Relaxed surfaces of Si3B21As3Be (P1)

Miller indices refer to the conventional cell with roughly a = 5.6 Å, b = 11.0 Å, c = 5.4 Å, alpha = 69.4°, beta = 69.4°, gamma = 69.2°. A slab's termination, or an adsorbate's site, needn't be the most stable one. Unless it was free, the lattice is the bulk crystal's, which may come from another functional.

A (010) slab (12 As, 84 B, 4 Be and 12 Si atoms), relaxed in r2SCAN+rVV10 with the first 56 atoms held:
112
Lattice="6.2524 0 0 -0.3811 9.044 0 0 0 32.7447" pbc="T T F"
As 3.096 2.101 11.896
As -0.22 6.623 11.896
B -0.05 2.851 12.296
B 2.885 7.373 12.296
B -0.037 1.055 12.457
B 2.899 5.577 12.457
B 4.802 1.938 12.99
B 1.391 2.06 12.986
B 1.485 6.46 12.99
B 4.327 6.582 12.986
B 5.325 3.413 13.795
B 0.892 3.56 13.81
B 2.008 7.935 13.795
B 3.827 8.082 13.81
B 5.203 0.463 13.915
B 1.886 4.985 13.915
Si 1.037 0.305 13.982
Si 3.972 4.827 13.982
B 4.824 1.988 14.755
B 1.408 2.12 14.788
B 1.507 6.51 14.755
B 4.344 6.642 14.788
B -0.037 2.967 15.248
B 2.899 7.489 15.248
Be -0.039 1.105 15.688
Be 2.897 5.627 15.688
As 3.121 1.99 15.871
As -0.196 6.512 15.871
As -0.112 4.221 16.874
As 2.824 8.743 16.874
B 0.067 0.453 17.418
B 3.003 4.975 17.418
B 3.018 3.191 17.507
B -0.299 7.713 17.507
B 1.603 4.05 18.037
B 4.438 4.165 18.025
B 4.539 8.572 18.037
B 1.121 8.687 18.025
B 5.44 0.964 18.882
B 1.007 1.113 18.885
B 2.123 5.486 18.882
B 3.942 5.635 18.885
Si 4.103 2.408 19.044
B 2.004 2.553 18.958
Si 0.786 6.93 19.044
B 4.94 7.075 18.958
B 1.594 4.066 19.829
B 4.529 8.588 19.829
B 4.476 4.208 19.85
B 1.159 8.73 19.85
B 0.074 0.525 20.318
B 3.01 5.047 20.318
B 3.02 3.287 20.596
B -0.297 7.809 20.596
Si -0.087 4.088 20.88
Si 2.849 8.61 20.88
As 0.075 0.196 6.824
As 3.01 4.729 6.825
B 6.089 3.384 7.593
B 2.772 7.9 7.595
B 3.193 0.515 7.704
B -0.124 5.042 7.704
B 4.643 4.267 8.086
B 1.374 4.393 8.071
B 1.326 8.785 8.087
B 4.31 8.913 8.071
B 2.282 1.189 8.979
B 4.125 1.338 8.987
Si 0.958 2.621 9.034
B 5.086 2.789 9.032
B 5.218 5.712 8.982
B 0.808 5.86 8.99
Si 3.894 7.142 9.038
B 1.77 7.31 9.035
B 4.693 4.286 9.918
B 1.336 4.406 9.926
B 1.376 8.808 9.918
B 4.272 8.929 9.927
B 3.183 0.724 10.402
B -0.133 5.245 10.403
B -0.117 3.497 10.636
B 2.818 8.02 10.637
Si 3.018 4.305 10.958
Si -0.299 8.828 10.958
As -0.025 1.917 21.809
As 2.925 6.376 21.841
B -0.212 7.055 22.163
B 3.093 0.945 22.298
B 3.076 2.699 22.276
B -0.199 5.277 22.492
B 1.666 1.77 22.902
B 4.535 1.896 22.919
B 4.625 6.212 22.936
B 1.227 6.332 22.939
B 5.172 7.754 23.502
B 0.697 7.891 23.525
B 2.086 0.222 23.588
Si 4.195 0.046 23.674
B 2.183 3.129 23.914
B 4.047 3.292 23.948
B 4.989 4.834 24.041
Si 0.91 4.688 24.132
B 1.631 1.527 24.703
B 4.551 6.583 24.686
B 4.641 1.665 24.786
B 1.257 6.713 24.753
B -0.247 7.695 25.021
B 3.127 2.279 25.094
Be 3.059 0.456 25.411
Be 5.985 5.827 25.525
As 2.925 7.238 25.809
As 0.026 0.849 25.878

A (010) slab (12 As, 84 B, 4 Be and 12 Si atoms), relaxed in r2SCAN+rVV10 with the first 56 atoms held:
112
Lattice="6.2524 0 0 -0.3811 9.044 0 0 0 32.7447" pbc="T T F"
As 3.096 2.101 11.896
As -0.22 6.623 11.896
B -0.05 2.851 12.296
B 2.885 7.373 12.296
B -0.037 1.055 12.457
B 2.899 5.577 12.457
B 4.802 1.938 12.99
B 1.391 2.06 12.986
B 1.485 6.46 12.99
B 4.327 6.582 12.986
B 5.325 3.413 13.795
B 0.892 3.56 13.81
B 2.008 7.935 13.795
B 3.827 8.082 13.81
B 5.203 0.463 13.915
B 1.886 4.985 13.915
Si 1.037 0.305 13.982
Si 3.972 4.827 13.982
B 4.824 1.988 14.755
B 1.408 2.12 14.788
B 1.507 6.51 14.755
B 4.344 6.642 14.788
B -0.037 2.967 15.248
B 2.899 7.489 15.248
Be -0.039 1.105 15.688
Be 2.897 5.627 15.688
As 3.121 1.99 15.871
As -0.196 6.512 15.871
As -0.112 4.221 16.874
As 2.824 8.743 16.874
B 0.067 0.453 17.418
B 3.003 4.975 17.418
B 3.018 3.191 17.507
B -0.299 7.713 17.507
B 1.603 4.05 18.037
B 4.438 4.165 18.025
B 4.539 8.572 18.037
B 1.121 8.687 18.025
B 5.44 0.964 18.882
B 1.007 1.113 18.885
B 2.123 5.486 18.882
B 3.942 5.635 18.885
Si 4.103 2.408 19.044
B 2.004 2.553 18.958
Si 0.786 6.93 19.044
B 4.94 7.075 18.958
B 1.594 4.066 19.829
B 4.529 8.588 19.829
B 4.476 4.208 19.85
B 1.159 8.73 19.85
B 0.074 0.525 20.318
B 3.01 5.047 20.318
B 3.02 3.287 20.596
B -0.297 7.809 20.596
Si -0.087 4.088 20.88
Si 2.849 8.61 20.88
As 2.953 5.375 6.906
As -0.277 7.812 6.895
B 3.215 0.149 7.644
B 6.073 3.92 7.554
B -0.168 5.709 7.754
B 2.799 7.452 7.75
B 1.311 4.708 8.043
B 4.334 8.581 8.045
B 4.613 4.613 8.074
B 1.344 8.451 8.08
B 2.237 1.099 8.724
B 4.139 1.272 8.725
B 5.068 2.876 8.73
Si 0.942 2.718 8.773
B 5.224 5.765 9.244
B 0.805 5.903 9.248
B 1.822 7.266 9.322
Si 3.886 7.118 9.39
B 4.7 4.234 9.894
B 1.341 4.362 9.92
B 1.36 8.859 9.885
B 4.261 9.008 9.887
B 3.158 0.832 10.273
B -0.121 5.13 10.515
B -0.091 3.422 10.614
B 2.775 8.15 10.708
Si -0.312 8.875 10.928
Si 3.025 4.266 10.958
As -0.025 1.917 21.809
As 2.925 6.375 21.842
B -0.211 7.053 22.162
B 3.095 0.945 22.295
B 3.076 2.699 22.274
B -0.199 5.275 22.493
B 1.667 1.767 22.898
B 4.535 1.893 22.918
B 4.626 6.211 22.936
B 1.227 6.332 22.939
B 5.171 7.754 23.501
B 0.698 7.89 23.524
B 2.087 0.221 23.584
Si 4.192 0.043 23.678
B 2.184 3.127 23.911
B 4.047 3.29 23.946
B 4.99 4.833 24.041
Si 0.911 4.688 24.135
B 1.63 1.524 24.7
B 4.55 6.583 24.686
B 4.642 1.663 24.784
B 1.259 6.714 24.755
B -0.246 7.693 25.019
B 3.126 2.273 25.092
Be 3.053 0.445 25.411
Be 5.984 5.827 25.524
As 2.925 7.226 25.83
As 0.027 0.846 25.873

A (12-1) slab (12 As, 84 B, 4 Be and 12 Si atoms), relaxed in r2SCAN+rVV10 with the first 56 atoms held:
112
Lattice="9.052 0 0 4.4801 11.7304 0 0 0 23.0518" pbc="T T F"
B 7.62 0.339 9.59
B 9.016 1.454 9.585
B 6.657 7.218 9.624
B 12.648 10.374 9.642
B 5.379 10.481 9.646
B 5.852 4.384 9.735
B 7.647 4.553 9.702
B 5.254 6.107 9.66
B 1.493 0.533 9.754
B 4.339 1.598 9.775
B 8.196 6.339 9.804
B 11.039 7.397 9.847
As 8.876 9.924 9.949
As 2.076 4.051 9.957
Si 8.924 3.237 10.447
As 6.583 9.068 10.472
B 4.461 11.662 10.531
Si 6.121 1.155 10.583
B 5.197 3.025 10.643
B 6.705 5.736 10.583
Be 11.992 8.95 10.629
B 2.89 1.033 10.689
B 3.439 2.755 10.737
Si 3.784 6.952 10.655
B 4.379 0.074 10.78
B 11.098 5.881 10.822
B 9.578 6.811 10.753
B 10.132 8.535 10.795
B 2.962 2 12.235
B 4.359 3.115 12.23
B 3.51 0.305 12.287
B 5.293 0.411 12.291
B 2.989 6.214 12.347
B 9.649 7.768 12.305
B 11.051 8.879 12.269
B 5.888 2.194 12.399
B 8.733 3.259 12.42
B 10.247 6.045 12.38
B 3.539 8.001 12.449
B 6.381 9.058 12.492
As 6.471 5.712 12.603
As 13.27 11.585 12.594
Si 4.267 4.898 13.092
As 10.977 10.729 13.117
B 4.376 1.593 13.176
Si 1.464 2.816 13.228
B 11.1 7.397 13.228
B 7.284 2.694 13.334
B 9.592 4.686 13.288
Si 8.179 8.613 13.3
Be 7.334 10.612 13.274
B 8.774 1.735 13.425
B 7.833 4.416 13.382
B 4.92 8.472 13.398
B 5.474 10.196 13.44
B 6.44 7.542 13.467
B 9.324 10.074 6.212
B 10.042 4.329 6.924
B 2.346 5.385 6.901
B 7.857 10.526 6.924
As 6.795 2.441 7.007
As 4.43 8.255 7.052
B 9.996 8.844 7.055
B 3.238 2.999 7.19
B 9.221 11.473 7.179
B 1.486 2.764 7.275
B 3.756 4.652 7.422
B 6.621 5.727 7.441
B 10.551 10.588 7.391
B 13.461 11.68 7.407
Si 4.635 1.678 7.675
As 11.233 7.347 7.693
Si 8.505 5.17 7.86
Si 6.265 11.167 7.875
B 0.815 1.359 7.988
B 2.287 4.105 8.044
Be 7.664 7.219 8.042
B 8.017 1.15 8.079
B 5.687 6.942 8.137
B 9.092 9.958 8.058
B 4.468 10.059 8.108
B 12.02 11.062 8.085
B 6.688 4.159 8.169
B 5.169 5.148 8.175
B 7.897 1.981 14.948
B 9.739 1.979 14.935
B 7.286 3.674 14.928
B 8.749 4.741 14.87
B 6.36 10.602 14.941
B 10.313 3.804 14.998
B 5.538 7.687 14.96
B 7.367 7.839 15.01
B 4.902 9.436 14.994
B 4.156 4.785 15.066
B 7.923 9.656 15.086
B 10.812 10.694 15.126
As 4.081 1.514 15.278
As 10.927 7.414 15.363
B 8.817 3.225 15.538
B 4.943 6.187 15.481
Si 8.758 6.57 15.471
B 6.437 9.06 15.601
B 3.08 5.874 15.699
Be 7.272 0.464 15.755
B 2.68 4.257 15.788
B 9.644 11.663 15.76
B 9.345 10.087 15.936
As 1.874 0.663 15.999
B 4.079 3.391 16.099
Si 5.815 4.405 16.2
B 10.791 9.268 16.152
Si 12.517 10.19 16.257

A (141) slab (12 As, 84 B, 4 Be and 12 Si atoms), relaxed in r2SCAN+rVV10 with the first 42 atoms held:
112
Lattice="6.2524 0 0 -0.5542 16.6398 0 0 0 24.5519" pbc="T T F"
As 3.121 11.604 10.596
Si 3.403 3.265 10.663
B 4.208 8.005 10.705
B 2.389 7.878 10.781
B 3.942 16.327 10.838
B 0.257 2.453 10.913
B 4.708 6.31 10.94
B 2.123 16.206 10.924
B 1.866 6.214 11.015
Be -0.039 10.784 10.978
B 4.438 14.635 11.025
B 3.28 5.188 11.115
B 1.603 14.549 11.104
B 3.018 13.543 11.192
B 3.28 8.387 12.213
B 3.564 0.071 12.339
B 4.725 7.434 12.35
B 1.888 7.308 12.402
B 1.594 15.632 12.532
B 4.476 15.758 12.464
B 0.331 2.905 12.614
B 2.268 5.583 12.639
As 3.477 2.064 12.74
B 2.004 13.898 12.737
Si 4.353 5.496 12.786
As 3.205 10.364 12.769
B 0.067 11.294 12.755
Si 4.103 13.833 12.893
As 0.185 7.976 13.296
B 1.273 4.377 13.405
Si -0.087 16.277 13.363
B 5.706 4.25 13.481
B 1.007 12.7 13.538
B 1.772 2.682 13.64
B 5.44 12.578 13.624
B 3.02 15.465 13.613
B 5.183 2.587 13.715
Be 3.278 7.157 13.677
B 1.502 11.007 13.725
B 0.344 1.56 13.814
B 4.92 10.921 13.804
B 0.083 9.916 13.891
B 1.776 12.815 7.113
Si 4.216 4.402 7.162
As 3.051 9.246 7.165
Si 3.742 13.046 7.208
B 0.7 13.932 7.175
B 4.566 6.309 7.294
As 3.551 0.481 7.388
B 2.259 4.48 7.532
B 1.774 6.077 7.513
B 3.208 7.301 7.505
B -0.126 10.342 7.532
B 0.329 1.894 7.677
Si 0.052 6.907 7.839
B 0.784 11.704 8.014
B 1.271 3.245 8.122
B 5.558 3.165 8.143
B 5.142 11.651 8.113
As 5.727 15.147 8.143
B 1.395 9.989 8.193
B 3.68 15.103 8.216
B 3.218 5.846 8.348
B -0.087 8.864 8.345
B 4.675 9.868 8.293
B 1.826 1.449 8.355
B 5.094 1.44 8.429
Be 2.237 14.119 8.355
B 0.311 0.467 8.574
B -0.092 12.033 9.55
B 0.243 3.671 9.587
B 1.392 11.093 9.641
B 4.772 10.947 9.709
B 5.074 2.603 9.814
B 1.733 2.711 9.776
B 5.163 9.217 9.912
As 0.175 5.693 9.996
B 3.275 6.57 9.957
Si 1.033 9.12 10.031
B 3.056 14.98 10.006
B 5.517 0.885 10.085
Si 1.357 0.813 10.25
As -0.13 13.946 10.222
B 0.34 4.777 14.904
B 5.127 3.712 15.084
B 1.824 3.843 15.061
B 0.062 13.101 15.054
B 4.885 12.042 15.235
B 1.524 12.143 15.167
B 3.112 15.934 15.2
B 5.57 1.964 15.36
As 0.316 6.775 15.437
B 3.37 7.944 15.434
Si 1.459 1.873 15.508
B 5.329 10.307 15.471
As 0.011 15.096 15.532
Si 1.235 10.161 15.677
B 3.425 6.396 15.86
Si 3.202 12.843 15.936
B 4.549 0.706 15.955
B 4.812 7.481 15.978
B 2.834 0.622 16.051
As 3.484 4.442 16.107
B 0.062 11.696 16.056
Be 0.287 3.449 16.209
B 4.3 9.143 16.156
B 2.02 7.425 16.258
B 1.783 15.654 16.309
B 4.515 15.723 16.258
B 2.568 9.015 16.465
B 3.167 14.694 16.525
B 3.172 16.283 17.082

A (1-21) slab (12 As, 84 B, 4 Be and 12 Si atoms), relaxed in r2SCAN+rVV10 with the first 56 atoms held:
112
Lattice="6.2524 0 0 0.5891 16.9896 0 0 0 23.0939" pbc="T T F"
B 4.881 7.796 9.614
B 0.621 15.36 9.603
B 2.056 16.371 9.584
B 5.474 16.472 9.642
B 3.44 6.751 9.711
B 2.04 7.897 9.683
B 5.286 1.235 9.769
Si 1.133 1.403 9.785
B 2.441 9.635 9.794
Si 4.526 9.801 9.833
B 3.356 3.676 9.852
B 0.518 12.051 9.894
Si 0.259 4.782 9.957
As 3.675 13.208 9.959
As 0.334 7.125 10.475
As 3.759 15.653 10.485
B 3.453 8.301 10.631
Be 0.515 13.819 10.625
B 0.637 16.859 10.574
B 4.289 2.36 10.671
B 4.822 4.083 10.723
B 3.366 5.266 10.655
B 1.446 10.729 10.713
B 2.469 2.479 10.761
B 1.94 4.185 10.823
B 5.879 10.84 10.811
B 1.963 12.469 10.762
B 5.378 12.557 10.866
B 3.349 2.038 12.247
B 4.784 3.05 12.228
B 1.949 3.151 12.286
B 1.946 11.464 12.258
B 5.356 11.565 12.327
B 2.351 4.904 12.413
Si 4.449 5.072 12.429
B 0.504 10.419 12.355
B 5.757 13.303 12.438
B 0.42 7.344 12.496
Si 1.591 13.47 12.477
B 3.834 15.719 12.538
Si 3.576 8.451 12.601
As 0.739 16.876 12.603
As 0.234 2.332 13.129
As 3.651 10.793 13.119
B 3.365 3.537 13.218
Be 3.243 0.497 13.269
B 1.353 6.028 13.315
B 0.43 8.935 13.299
B 0.518 11.97 13.275
B 5.786 6.148 13.405
B 1.887 7.751 13.367
B 4.763 14.397 13.357
B 5.279 16.138 13.406
B 5.257 7.853 13.467
B 2.943 14.508 13.455
B 2.443 16.225 13.51
B 3.73 11.83 6.793
Si 4.737 14.618 6.841
B 1.488 4.111 6.92
Si 1.236 6.085 6.865
As 0.375 9.462 7.049
B 5.072 12.696 6.959
Si 3.24 1.168 7.28
B 0.199 3.107 7.271
B 2.313 12.175 7.257
B 5.104 4.069 7.374
B 2.793 14.607 7.432
B 0.085 0.021 7.491
B 3.468 8.409 7.534
B 5.533 5.967 7.566
As 3.243 3.483 7.711
As 0.449 11.811 7.823
B 0.26 4.683 7.996
Be 3.352 10.227 7.983
B 3.584 13.22 7.957
B 1.578 15.638 8.032
B 1.578 0.414 8.067
B 0.066 1.608 8.062
B 2.524 7.119 8.123
B 4.367 7.055 8.104
B 4.968 8.849 8.083
B 5.963 15.741 8.058
B 4.877 0.51 8.167
B 1.984 8.877 8.208
B 0.425 5.746 14.879
B 1.912 6.726 14.872
B 5.198 6.798 14.926
B 3.84 14.059 14.907
B 5.338 15.102 14.909
B 2.337 15.173 14.972
B 5.666 8.578 15.073
Si 1.598 8.797 15.145
B 3.731 10.944 15.059
B 2.824 16.949 15.118
Si 4.374 0.181 15.179
B 0.297 2.295 15.157
As 3.446 3.617 15.336
Be 0.455 4.055 15.428
Si 0.685 12.243 15.522
B 0.422 7.255 15.599
B 3.839 12.533 15.556
B 3.824 15.622 15.629
B 1.81 2.531 15.897
B 5.049 2.53 15.934
B 4.659 9.72 15.851
B 5.144 11.403 15.881
B 1.217 1.035 16.018
As 3.538 6.103 16.017
B 2.966 9.844 16.106
B 2.465 11.455 16.079
As 0.696 14.534 16.059
B 5.772 1.144 16.231
